Relaxed crystal structures

Mg4V3O7 (R-3), relaxed in HSE06:
{"group": "R-3", "cell": {"a": 7.891, "c": 14.863}, "sites": [["Mg", "3a", 0, 0, 0], ["Mg", "3b", 0, 0, 0.5], ["Mg", "18f", 0.142, 0.4288, 0.4998], ["V", "18f", 0.1444, 0.4274, 0.0002], ["O", "6c", 0, 0, 0.2466], ["O", "18f", 0.1435, 0.4272, 0.2461], ["O", "18f", 0.854, 0.5671, 0.2474]]}

Ca4V3O7 (R-3), relaxed in r2SCAN+U:
{"group": "R-3", "cell": {"a": 8.595, "c": 15.635}, "sites": [["Ca", "3a", 0, 0, 0], ["Ca", "3b", 0, 0, 0.5], ["Ca", "18f", 0.1438, 0.4265, 0.4988], ["V", "18f", 0.1439, 0.4292, -0.0002], ["O", "6c", 0, 0, 0.2578], ["O", "18f", 0.1436, 0.4295, 0.2582], ["O", "18f", 0.7165, 0.1368, 0.2541]]}

SrCa7V6O14 (R-3), relaxed in r2SCAN+U:
{"group": "R-3", "cell": {"a": 8.656, "c": 15.74}, "sites": [["Sr", "3a", 0, 0, 0], ["Ca", "3b", 0, 0, 0.5], ["Ca", "18f", 0.1456, 0.4254, 0.4989], ["V", "18f", 0.1446, 0.4319, -0.0005], ["O", "6c", 0, 0, 0.257], ["O", "18f", 0.1437, 0.4306, 0.2583], ["O", "18f", 0.7189, 0.1298, 0.2523]]}

Ca4V3O7 (R-3), relaxed in HSE06:
{"group": "R-3", "cell": {"a": 8.585, "c": 15.613}, "sites": [["Ca", "3a", 0, 0, 0], ["Ca", "3b", 0, 0, 0.5], ["Ca", "18f", 0.1436, 0.4264, 0.4986], ["V", "18f", 0.1441, 0.4295, 0.9998], ["O", "6c", 0, 0, 0.2578], ["O", "18f", 0.1436, 0.4296, 0.2583], ["O", "18f", 0.7164, 0.1366, 0.2541]]}

Ca4V3O7 (R-3m), relaxed in r2SCAN+U:
{"group": "R-3m", "cell": {"a": 3.255, "c": 54.461}, "sites": [["V", "3a", 0, 0, 0], ["V", "6c", 0, 0, 0.4272], ["Ca", "6c", 0, 0, 0.1407], ["Ca", "6c", 0, 0, 0.2864], ["O", "6c", 0, 0, 0.0726], ["O", "6c", 0, 0, 0.2183], ["O", "6c", 0, 0, 0.3546], ["O", "3b", 0, 0, 0.5]]}

Ca4V3O7 (Immm), relaxed in r2SCAN+U:
{"group": "Immm", "cell": {"a": 3.883, "b": 3.257, "c": 27.994}, "sites": [["V", "2a", 0, 0, 0], ["V", "4i", 0, 0, 0.1409], ["Ca", "4i", 0, 0, 0.2936], ["Ca", "4i", 0, 0, 0.4302], ["O", "4i", 0, 0, 0.0702], ["O", "4i", 0, 0, 0.2116], ["O", "2b", 0, 0.5, 0.5], ["O", "4j", 0.5, 0, 0.1397]]}
